Relaxed surfaces of NiTi11O24 (Immm)

Miller indices refer to the conventional cell with roughly a = 6.5 Å, b = 6.5 Å, c = 17.8 Å. A slab's termination, or an adsorbate's site, needn't be the most stable one. Unless it was free, the lattice is the bulk crystal's, which may come from another functional.

A (100) slab (3 Ni, 72 O and 33 Ti atoms), relaxed in r2SCAN+U:
108
Lattice="6.4741 0 0 0 17.7442 0 0 0 23.7733" pbc="T T F"
O 6.469 2.991 6.129
O 6.469 14.752 6.128
O 6.469 5.936 6.169
O 6.469 8.872 6.155
O 6.47 11.807 6.169
O 6.468 0 6.304
Ti 6.469 1.597 7.213
Ti 6.469 16.145 7.213
O 2.02 1.478 7.27
O 4.442 1.477 7.269
O 2.021 4.434 7.258
O 4.439 4.434 7.253
Ti 6.468 4.499 7.271
O 2.026 7.399 7.255
O 4.436 7.399 7.254
Ti 6.469 7.426 7.254
O 2.026 10.344 7.254
O 4.436 10.344 7.252
Ti 6.469 10.318 7.253
Ti 6.468 13.245 7.271
O 2.022 13.309 7.257
O 4.44 13.309 7.253
O 2.021 16.265 7.269
O 4.443 16.266 7.269
Ni 3.231 8.872 7.376
Ti 3.233 0 7.54
Ti 3.233 11.77 7.55
Ti 3.23 2.984 7.558
Ti 3.233 5.973 7.551
Ti 3.23 14.76 7.557
O 6.467 2.936 8.698
O 6.466 5.892 8.7
O 6.47 8.872 8.703
O 6.466 11.852 8.7
O 6.468 14.807 8.697
O 6.471 0 8.876
O 3.235 0 9.378
O 3.234 2.925 9.395
O 3.234 5.907 9.379
O 3.234 8.872 9.392
O 3.234 11.836 9.379
O 3.233 14.818 9.394
O 1.308 4.397 10.647
O 5.157 4.396 10.647
O 1.285 7.377 10.647
O 5.184 7.377 10.648
Ti 3.233 10.255 10.649
O 1.285 10.366 10.646
O 5.184 10.366 10.648
O 1.308 13.346 10.646
O 5.156 13.347 10.646
Ni 6.473 -0.001 10.746
O 1.286 1.389 10.683
O 5.185 1.389 10.685
Ti 3.252 1.466 10.682
Ti 0.023 2.908 10.657
Ti 3.263 4.475 10.658
Ti 0.017 5.902 10.677
Ti 3.238 7.488 10.65
Ti 6.462 8.872 10.656
Ti 0.008 11.842 10.677
Ti 3.25 13.268 10.658
Ti 0.01 14.835 10.659
Ti 3.242 16.277 10.681
O 1.285 16.354 10.683
O 5.184 16.354 10.683
O 3.234 2.939 11.935
O 3.233 5.91 11.927
O 3.233 8.872 11.907
O 3.233 11.833 11.926
O 3.233 14.804 11.935
O 3.234 -0.001 11.962
O 6.472 -0.001 12.588
O 6.468 2.954 12.582
O 6.467 5.901 12.583
O 6.469 8.871 12.589
O 6.467 11.841 12.582
O 6.468 14.789 12.581
Ti 3.233 -0.001 13.805
Ti 3.231 2.978 13.782
Ti 3.232 5.968 13.758
Ti 3.23 11.776 13.758
Ti 3.233 14.765 13.782
Ni 3.231 8.872 13.923
Ti 6.469 1.5 14.023
O 2.025 7.399 14.048
O 4.438 7.399 14.049
O 2.025 10.344 14.047
O 4.437 10.343 14.048
Ti 6.47 16.245 14.023
O 2.029 1.485 14.08
O 4.435 1.484 14.079
O 2.022 4.439 14.057
O 4.44 4.439 14.06
Ti 6.468 4.436 14.056
Ti 6.469 7.412 14.063
Ti 6.467 10.33 14.062
O 2.022 13.304 14.056
O 4.44 13.304 14.06
Ti 6.468 13.307 14.057
O 2.029 16.257 14.08
O 4.435 16.259 14.079
O 6.469 -0.001 15.072
O 6.469 2.958 15.125
O 6.47 5.926 15.124
O 6.468 8.871 15.146
O 6.468 11.817 15.124
O 6.469 14.785 15.124

A (100) slab with H added as an adsorbate (1 H, 3 Ni, 72 O and 33 Ti atoms, net moment 1 μB), relaxed in r2SCAN+U with the first 36 atoms held:
109
Lattice="6.4741 0 0 0 17.7442 0 0 0 23.7733" pbc="T T F"
O 6.469 2.991 6.129
O 6.469 14.752 6.128
O 6.469 5.936 6.169
O 6.469 8.872 6.155
O 6.47 11.807 6.169
O 6.468 0 6.304
Ti 6.469 1.597 7.213
Ti 6.469 16.145 7.213
O 2.02 1.478 7.27
O 4.442 1.477 7.269
O 2.021 4.434 7.258
O 4.439 4.434 7.253
Ti 6.468 4.499 7.271
O 2.026 7.399 7.255
O 4.436 7.399 7.254
Ti 6.469 7.426 7.254
O 2.026 10.344 7.254
O 4.436 10.344 7.252
Ti 6.469 10.318 7.253
Ti 6.468 13.245 7.271
O 2.022 13.309 7.257
O 4.44 13.309 7.253
O 2.021 16.265 7.269
O 4.443 16.266 7.269
Ni 3.231 8.872 7.376
Ti 3.233 0 7.54
Ti 3.233 11.77 7.55
Ti 3.23 2.984 7.558
Ti 3.233 5.973 7.551
Ti 3.23 14.76 7.557
O 6.467 2.936 8.698
O 6.466 5.892 8.7
O 6.47 8.872 8.703
O 6.466 11.852 8.7
O 6.468 14.807 8.697
O 6.471 0 8.876
O 3.234 0 9.376
O 3.233 2.923 9.394
O 3.234 5.9 9.385
O 3.235 8.871 9.397
O 3.234 11.843 9.384
O 3.232 14.821 9.394
Ti 0.019 2.932 10.595
O 1.306 4.381 10.648
Ti 6.465 8.872 10.622
O 1.306 13.362 10.647
Ti 0.005 14.811 10.598
O 1.281 1.393 10.681
O 5.186 1.392 10.684
Ti 3.248 1.47 10.68
O 5.159 4.379 10.652
Ti 3.257 4.482 10.663
Ti 0.011 5.925 10.666
O 1.285 7.371 10.656
O 5.185 7.369 10.658
Ti 3.239 7.489 10.655
Ti 3.234 10.254 10.654
O 1.284 10.373 10.656
O 5.184 10.374 10.658
Ti 0.004 11.818 10.665
Ti 3.244 13.261 10.662
O 5.158 13.364 10.651
Ti 3.237 16.273 10.679
O 1.281 16.351 10.681
O 5.185 16.351 10.683
Ni 6.471 0 10.751
O 3.229 2.934 11.942
O 3.233 5.901 11.935
O 3.235 8.871 11.912
O 3.233 11.842 11.934
O 3.228 14.808 11.942
O 3.232 -0.001 11.957
O 0.001 2.933 12.6
O 6.471 5.871 12.603
O 6.472 8.873 12.612
O 6.472 11.874 12.603
O 0.002 14.809 12.597
O 0.007 17.74 12.607
Ti 3.26 -0.001 13.794
Ti 3.234 2.988 13.786
Ti 3.235 5.978 13.767
Ti 3.234 11.765 13.766
Ti 3.235 14.756 13.785
Ti 0.008 1.611 13.937
Ni 3.235 8.872 13.925
Ti 0.009 16.131 13.937
Ti 6.472 7.444 14.029
Ti 6.471 10.3 14.028
O 2.034 1.474 14.108
O 4.45 1.484 14.072
O 2.026 4.435 14.078
O 4.444 4.432 14.078
Ti 6.471 4.506 14.066
O 2.031 7.397 14.058
O 4.439 7.397 14.057
O 2.031 10.347 14.057
O 4.439 10.347 14.056
Ti 6.472 13.236 14.064
O 2.027 13.308 14.077
O 4.444 13.311 14.076
O 2.035 16.27 14.11
O 4.451 16.259 14.07
O 0.006 2.948 15.125
O 6.471 5.943 15.139
O 6.471 8.872 15.146
O 6.472 11.799 15.14
O 0.006 14.792 15.124
O 6.429 17.741 15.168
H 0.348 17.741 16.043

A (100) slab with H added as an adsorbate (1 H, 3 Ni, 72 O and 33 Ti atoms, net moment 1 μB), relaxed in r2SCAN+U with the first 36 atoms held:
109
Lattice="6.4741 0 0 0 17.7442 0 0 0 23.7733" pbc="T T F"
O 6.469 2.991 6.129
O 6.469 14.752 6.128
O 6.469 5.936 6.169
O 6.469 8.872 6.155
O 6.47 11.807 6.169
O 6.468 0 6.304
Ti 6.469 1.597 7.213
Ti 6.469 16.145 7.213
O 2.02 1.478 7.27
O 4.442 1.477 7.269
O 2.021 4.434 7.258
O 4.439 4.434 7.253
Ti 6.468 4.499 7.271
O 2.026 7.399 7.255
O 4.436 7.399 7.254
Ti 6.469 7.426 7.254
O 2.026 10.344 7.254
O 4.436 10.344 7.252
Ti 6.469 10.318 7.253
Ti 6.468 13.245 7.271
O 2.022 13.309 7.257
O 4.44 13.309 7.253
O 2.021 16.265 7.269
O 4.443 16.266 7.269
Ni 3.231 8.872 7.376
Ti 3.233 0 7.54
Ti 3.233 11.77 7.55
Ti 3.23 2.984 7.558
Ti 3.233 5.973 7.551
Ti 3.23 14.76 7.557
O 6.467 2.936 8.698
O 6.466 5.892 8.7
O 6.47 8.872 8.703
O 6.466 11.852 8.7
O 6.468 14.807 8.697
O 6.471 0 8.876
O 3.234 -0.001 9.376
O 3.233 2.922 9.394
O 3.234 5.9 9.385
O 3.235 8.872 9.397
O 3.233 11.843 9.384
O 3.232 14.822 9.394
Ti 0.021 2.934 10.595
O 1.306 4.381 10.649
Ti 6.465 8.872 10.622
O 1.306 13.362 10.648
O 5.158 13.363 10.65
Ti 0.007 14.81 10.598
O 1.281 1.393 10.681
O 5.187 1.392 10.683
Ti 3.25 1.47 10.68
O 5.159 4.38 10.652
Ti 3.258 4.482 10.663
Ti 0.011 5.926 10.668
O 1.284 7.372 10.657
O 5.185 7.37 10.658
Ti 3.239 7.489 10.654
Ti 3.234 10.254 10.654
O 1.283 10.372 10.656
O 5.184 10.373 10.657
Ti 0.004 11.818 10.666
Ti 3.245 13.262 10.661
Ti 3.239 16.274 10.681
O 1.281 16.35 10.682
O 5.186 16.35 10.684
Ni 6.471 0 10.751
O 3.23 2.935 11.941
O 3.233 5.902 11.934
O 3.234 8.872 11.912
O 3.233 11.841 11.934
O 3.229 14.807 11.942
O 3.233 -0.001 11.958
O 0.004 -0.002 12.61
O 6.473 2.936 12.6
O 6.47 5.871 12.602
O 6.471 8.873 12.613
O 6.47 11.874 12.602
O 0 14.805 12.6
Ti 3.255 0 13.796
Ti 3.234 2.989 13.786
Ti 3.233 5.979 13.766
Ti 3.232 11.764 13.765
Ti 3.235 14.755 13.786
Ti 0.008 1.614 13.935
Ni 3.234 8.871 13.925
Ti 0.009 16.133 13.94
Ti 6.47 7.446 14.029
Ti 6.469 10.302 14.028
O 2.031 1.476 14.105
O 4.448 1.485 14.075
O 2.025 4.436 14.075
O 4.443 4.433 14.078
Ti 6.471 4.506 14.068
O 2.03 7.397 14.058
O 4.438 7.397 14.058
O 2.029 10.347 14.057
O 4.438 10.347 14.058
Ti 6.471 13.24 14.063
O 2.025 13.308 14.076
O 4.443 13.311 14.078
O 2.032 16.269 14.107
O 4.448 16.259 14.075
O 0.004 2.948 15.127
O 6.47 5.942 15.139
O 6.47 8.874 15.145
O 6.47 11.805 15.138
O 0.004 14.796 15.127
O 6.436 0 15.161
H 0.249 0.003 16.075

A (100) slab with H added as an adsorbate (1 H, 3 Ni, 72 O and 33 Ti atoms, net moment 1 μB), relaxed in r2SCAN+U with the first 36 atoms held:
109
Lattice="6.4741 0 0 0 17.7442 0 0 0 23.7733" pbc="T T F"
O 6.469 2.991 6.129
O 6.469 14.752 6.128
O 6.469 5.936 6.169
O 6.469 8.872 6.155
O 6.47 11.807 6.169
O 6.468 0 6.304
Ti 6.469 1.597 7.213
Ti 6.469 16.145 7.213
O 2.02 1.478 7.27
O 4.442 1.477 7.269
O 2.021 4.434 7.258
O 4.439 4.434 7.253
Ti 6.468 4.499 7.271
O 2.026 7.399 7.255
O 4.436 7.399 7.254
Ti 6.469 7.426 7.254
O 2.026 10.344 7.254
O 4.436 10.344 7.252
Ti 6.469 10.318 7.253
Ti 6.468 13.245 7.271
O 2.022 13.309 7.257
O 4.44 13.309 7.253
O 2.021 16.265 7.269
O 4.443 16.266 7.269
Ni 3.231 8.872 7.376
Ti 3.233 0 7.54
Ti 3.233 11.77 7.55
Ti 3.23 2.984 7.558
Ti 3.233 5.973 7.551
Ti 3.23 14.76 7.557
O 6.467 2.936 8.698
O 6.466 5.892 8.7
O 6.47 8.872 8.703
O 6.466 11.852 8.7
O 6.468 14.807 8.697
O 6.471 0 8.876
O 3.234 0.002 9.377
O 3.232 2.927 9.393
O 3.233 5.901 9.383
O 3.234 8.871 9.398
O 3.233 11.839 9.385
O 3.232 14.819 9.395
Ti 0.02 2.935 10.647
Ti 0.01 5.934 10.602
Ti 6.465 8.882 10.629
Ti 0.009 14.819 10.644
Ni 6.472 0.007 10.729
O 1.281 1.397 10.678
O 5.186 1.396 10.679
Ti 3.25 1.465 10.672
O 1.305 4.393 10.65
O 5.158 4.393 10.651
Ti 3.257 4.482 10.659
O 1.283 7.368 10.651
O 5.185 7.366 10.652
Ti 3.239 7.491 10.655
Ti 3.234 10.256 10.656
O 1.282 10.368 10.657
O 5.184 10.369 10.658
Ti 0.003 11.828 10.655
Ti 3.246 13.262 10.661
O 1.306 13.357 10.653
O 5.158 13.357 10.653
Ti 3.242 16.272 10.679
O 1.283 16.357 10.675
O 5.184 16.358 10.675
O 3.232 2.936 11.931
O 3.232 5.907 11.933
O 3.234 8.868 11.915
O 3.232 11.837 11.933
O 3.233 14.809 11.94
O 3.233 0.001 11.96
O 6.472 0.001 12.578
O 6.468 2.941 12.619
O 6.471 5.88 12.599
O 6.47 8.856 12.62
O 6.469 11.859 12.598
O 6.469 14.814 12.603
Ti 3.236 2.98 13.77
Ti 3.232 5.977 13.763
Ti 3.233 11.766 13.765
Ti 3.233 14.756 13.784
Ti 3.232 17.735 13.8
Ti 6.47 1.397 13.92
Ti 6.47 4.562 13.938
Ni 3.233 8.871 13.929
Ti 6.47 7.469 14.047
Ti 6.47 10.325 14.03
Ti 6.47 13.259 14.042
Ti 6.47 16.173 14.047
O 2.026 1.481 14.082
O 4.441 1.479 14.077
O 2.022 4.431 14.065
O 4.447 4.432 14.061
O 2.028 7.394 14.066
O 4.438 7.394 14.066
O 2.029 10.345 14.06
O 4.437 10.345 14.061
O 2.024 13.307 14.069
O 4.441 13.307 14.069
O 2.028 16.259 14.091
O 4.437 16.26 14.09
O 6.471 0.013 15.067
O 6.472 5.912 15.118
O 6.47 11.808 15.127
O 6.47 14.771 15.149
O 6.465 2.95 15.185
O 6.469 8.88 15.157
H 0.077 2.919 16.137

A (100) slab with H added as an adsorbate (1 H, 3 Ni, 72 O and 33 Ti atoms, net moment 1 μB), relaxed in r2SCAN+U with the first 36 atoms held:
109
Lattice="6.4741 0 0 0 17.7442 0 0 0 23.7733" pbc="T T F"
O 6.469 2.991 6.129
O 6.469 14.752 6.128
O 6.469 5.936 6.169
O 6.469 8.872 6.155
O 6.47 11.807 6.169
O 6.468 0 6.304
Ti 6.469 1.597 7.213
Ti 6.469 16.145 7.213
O 2.02 1.478 7.27
O 4.442 1.477 7.269
O 2.021 4.434 7.258
O 4.439 4.434 7.253
Ti 6.468 4.499 7.271
O 2.026 7.399 7.255
O 4.436 7.399 7.254
Ti 6.469 7.426 7.254
O 2.026 10.344 7.254
O 4.436 10.344 7.252
Ti 6.469 10.318 7.253
Ti 6.468 13.245 7.271
O 2.022 13.309 7.257
O 4.44 13.309 7.253
O 2.021 16.265 7.269
O 4.443 16.266 7.269
Ni 3.231 8.872 7.376
Ti 3.233 0 7.54
Ti 3.233 11.77 7.55
Ti 3.23 2.984 7.558
Ti 3.233 5.973 7.551
Ti 3.23 14.76 7.557
O 6.467 2.936 8.698
O 6.466 5.892 8.7
O 6.47 8.872 8.703
O 6.466 11.852 8.7
O 6.468 14.807 8.697
O 6.471 0 8.876
O 3.234 0 9.381
O 3.234 2.925 9.397
O 3.234 5.902 9.382
O 3.234 8.872 9.392
O 3.233 11.841 9.381
O 3.233 14.818 9.397
Ti 0.008 5.914 10.61
O 1.281 7.372 10.646
Ti 3.237 7.489 10.649
Ti 6.465 8.871 10.616
Ti 3.232 10.254 10.649
O 1.28 10.373 10.645
O 5.183 10.374 10.65
Ti 0.001 11.829 10.607
O 1.283 1.393 10.69
O 5.186 1.392 10.691
Ti 3.247 1.468 10.682
Ti 0.015 2.921 10.659
O 1.304 4.399 10.651
O 5.159 4.4 10.655
Ti 3.253 4.479 10.663
O 5.184 7.37 10.65
O 1.304 13.345 10.651
Ti 3.24 13.264 10.662
O 5.158 13.343 10.655
Ti 0.002 14.823 10.66
Ti 3.237 16.276 10.682
O 1.283 16.35 10.69
O 5.185 16.351 10.69
Ni 6.472 0 10.751
O 3.233 2.94 11.94
O 3.225 5.909 11.932
O 3.229 8.872 11.908
O 3.224 11.835 11.932
O 3.233 14.803 11.94
O 3.234 -0.001 11.965
O 6.471 0.001 12.596
O 6.468 2.965 12.602
O 0.004 5.916 12.608
O 6.467 8.873 12.624
O 0.003 11.829 12.609
O 6.468 14.78 12.602
Ti 3.231 -0.002 13.807
Ti 3.232 2.981 13.787
Ti 3.233 5.973 13.762
Ti 3.229 11.769 13.761
Ti 3.235 14.761 13.786
Ti 6.469 7.325 13.906
Ni 3.238 8.872 13.907
Ti 6.466 10.418 13.903
Ti 6.468 1.498 14.028
O 4.445 7.396 14.041
O 4.444 10.348 14.041
Ti 6.47 16.245 14.028
O 2.029 1.485 14.088
O 4.435 1.484 14.088
O 2.024 4.435 14.075
O 4.442 4.441 14.076
Ti 6.47 4.423 14.076
O 2.027 7.403 14.079
O 2.026 10.34 14.078
O 2.024 13.309 14.075
O 4.442 13.303 14.076
Ti 6.47 13.319 14.076
O 2.03 16.259 14.088
O 4.436 16.26 14.087
O 6.47 -0.001 15.079
O 6.469 2.954 15.146
O 0.003 5.952 15.116
O 0.003 11.792 15.116
O 6.469 14.79 15.146
O 6.442 8.873 15.198
H 0.355 8.875 16.076

A (100) slab with H added as an adsorbate (1 H, 3 Ni, 72 O and 33 Ti atoms, net moment 1 μB), relaxed in r2SCAN+U with the first 36 atoms held:
109
Lattice="6.4741 0 0 0 17.7442 0 0 0 23.7733" pbc="T T F"
O 6.469 2.991 6.129
O 6.469 14.752 6.128
O 6.469 5.936 6.169
O 6.469 8.872 6.155
O 6.47 11.807 6.169
O 6.468 0 6.304
Ti 6.469 1.597 7.213
Ti 6.469 16.145 7.213
O 2.02 1.478 7.27
O 4.442 1.477 7.269
O 2.021 4.434 7.258
O 4.439 4.434 7.253
Ti 6.468 4.499 7.271
O 2.026 7.399 7.255
O 4.436 7.399 7.254
Ti 6.469 7.426 7.254
O 2.026 10.344 7.254
O 4.436 10.344 7.252
Ti 6.469 10.318 7.253
Ti 6.468 13.245 7.271
O 2.022 13.309 7.257
O 4.44 13.309 7.253
O 2.021 16.265 7.269
O 4.443 16.266 7.269
Ni 3.231 8.872 7.376
Ti 3.233 0 7.54
Ti 3.233 11.77 7.55
Ti 3.23 2.984 7.558
Ti 3.233 5.973 7.551
Ti 3.23 14.76 7.557
O 6.467 2.936 8.698
O 6.466 5.892 8.7
O 6.47 8.872 8.703
O 6.466 11.852 8.7
O 6.468 14.807 8.697
O 6.471 0 8.876
O 3.233 0.004 9.379
O 3.233 2.92 9.395
O 3.233 5.901 9.381
O 3.233 8.871 9.395
O 3.233 11.84 9.383
O 3.232 14.821 9.396
Ti 0.011 2.926 10.595
O 1.305 4.388 10.65
Ti 3.237 7.491 10.649
Ti 6.468 8.883 10.578
Ti 0 14.824 10.647
O 1.278 1.402 10.691
O 5.188 1.402 10.692
Ti 3.244 1.464 10.687
O 5.159 4.388 10.651
Ti 3.247 4.476 10.655
Ti 0.003 5.927 10.667
O 1.282 7.374 10.654
O 5.184 7.374 10.654
Ti 3.233 10.256 10.654
O 1.281 10.365 10.651
O 5.184 10.365 10.652
Ti 6.472 11.831 10.668
Ti 3.237 13.263 10.661
O 1.306 13.352 10.654
O 5.158 13.352 10.655
Ti 3.236 16.273 10.683
O 1.282 16.358 10.689
O 5.183 16.358 10.689
Ni 6.471 0.007 10.755
O 3.232 2.936 11.94
O 3.233 5.902 11.924
O 3.232 8.871 11.911
O 3.232 11.835 11.932
O 3.232 14.807 11.94
O 3.233 0.002 11.965
O 6.47 0.009 12.603
O 6.469 2.967 12.608
O 6.469 5.892 12.625
O 6.47 8.869 12.612
O 6.469 11.841 12.609
O 6.469 14.797 12.597
Ti 3.232 5.973 13.749
Ti 3.231 2.975 13.784
Ti 3.232 11.769 13.764
Ti 3.231 14.758 13.786
Ti 3.232 17.737 13.808
Ti 6.469 4.331 13.935
Ti 6.469 7.523 13.914
Ni 3.232 8.872 13.923
O 2.026 7.396 14.043
O 4.439 7.395 14.043
Ti 6.468 13.293 14.046
Ti 6.469 16.211 14.029
O 2.028 1.48 14.094
O 4.436 1.48 14.093
Ti 6.469 1.453 14.053
O 2.02 4.432 14.066
O 4.444 4.432 14.066
O 2.028 10.346 14.067
O 4.436 10.346 14.067
Ti 6.469 10.36 14.063
O 2.023 13.305 14.07
O 4.44 13.305 14.07
O 2.028 16.258 14.089
O 4.435 16.258 14.089
O 6.469 2.967 15.129
O 6.469 8.851 15.132
O 6.469 11.82 15.145
O 6.469 14.778 15.135
O 6.468 17.73 15.099
O 6.469 5.928 15.177
H 6.465 5.942 16.134

A (100) slab with H added as an adsorbate (1 H, 3 Ni, 72 O and 33 Ti atoms, net moment 1 μB), relaxed in r2SCAN+U with the first 36 atoms held:
109
Lattice="6.4741 0 0 0 17.7442 0 0 0 23.7733" pbc="T T F"
O 6.469 2.991 6.129
O 6.469 14.752 6.128
O 6.469 5.936 6.169
O 6.469 8.872 6.155
O 6.47 11.807 6.169
O 6.468 0 6.304
Ti 6.469 1.597 7.213
Ti 6.469 16.145 7.213
O 2.02 1.478 7.27
O 4.442 1.477 7.269
O 2.021 4.434 7.258
O 4.439 4.434 7.253
Ti 6.468 4.499 7.271
O 2.026 7.399 7.255
O 4.436 7.399 7.254
Ti 6.469 7.426 7.254
O 2.026 10.344 7.254
O 4.436 10.344 7.252
Ti 6.469 10.318 7.253
Ti 6.468 13.245 7.271
O 2.022 13.309 7.257
O 4.44 13.309 7.253
O 2.021 16.265 7.269
O 4.443 16.266 7.269
Ni 3.231 8.872 7.376
Ti 3.233 0 7.54
Ti 3.233 11.77 7.55
Ti 3.23 2.984 7.558
Ti 3.233 5.973 7.551
Ti 3.23 14.76 7.557
O 6.467 2.936 8.698
O 6.466 5.892 8.7
O 6.47 8.872 8.703
O 6.466 11.852 8.7
O 6.468 14.807 8.697
O 6.471 0 8.876
O 3.232 -0.001 9.38
O 3.232 2.925 9.397
O 3.231 5.901 9.382
O 3.233 8.872 9.393
O 3.232 11.842 9.382
O 3.231 14.818 9.396
Ti 0.005 5.915 10.606
O 1.28 7.373 10.645
Ti 3.235 7.488 10.648
Ti 6.465 8.872 10.622
Ti 3.229 10.255 10.648
O 1.278 10.372 10.645
Ti 6.468 11.828 10.606
O 1.303 13.345 10.65
O 1.281 1.392 10.691
O 5.183 1.393 10.69
Ti 3.247 1.467 10.683
Ti 0.015 2.921 10.659
O 1.302 4.398 10.65
O 5.157 4.4 10.655
Ti 3.251 4.479 10.664
O 5.181 7.369 10.651
O 5.18 10.373 10.651
Ti 3.232 13.264 10.663
O 5.157 13.343 10.655
Ti 6.472 14.822 10.66
O 1.28 16.349 10.691
Ti 3.235 16.276 10.682
O 5.182 16.351 10.69
Ni 6.47 -0.001 10.75
O 3.231 2.939 11.94
O 3.222 5.908 11.935
O 3.222 8.872 11.908
O 3.223 11.836 11.935
O 3.23 14.804 11.94
O 3.232 -0.001 11.964
O 6.47 0 12.595
O 6.467 2.963 12.603
O 0.006 5.916 12.605
O 6.465 8.872 12.621
O 0.005 11.828 12.605
O 6.468 14.78 12.601
Ti 3.229 -0.001 13.806
Ti 3.234 2.98 13.786
Ti 3.228 5.972 13.765
Ti 3.229 11.771 13.765
Ti 3.233 14.763 13.786
Ti 6.465 7.32 13.906
Ni 3.237 8.871 13.91
Ti 6.465 10.421 13.905
Ti 6.469 1.496 14.028
O 4.444 7.396 14.04
O 4.445 10.347 14.04
Ti 6.468 16.245 14.027
O 2.029 1.485 14.087
O 4.435 1.483 14.086
O 2.024 4.434 14.078
O 4.441 4.441 14.073
Ti 6.47 4.419 14.072
O 2.026 7.401 14.087
O 2.026 10.342 14.088
O 2.023 13.308 14.078
O 4.441 13.302 14.073
Ti 6.47 13.322 14.073
O 2.028 16.258 14.086
O 4.435 16.259 14.085
O 6.468 -0.001 15.079
O 6.467 2.954 15.145
O 6.472 5.95 15.114
O 6.472 11.793 15.114
O 6.467 14.789 15.144
O 6.437 8.871 15.2
H 0.452 8.872 16.024
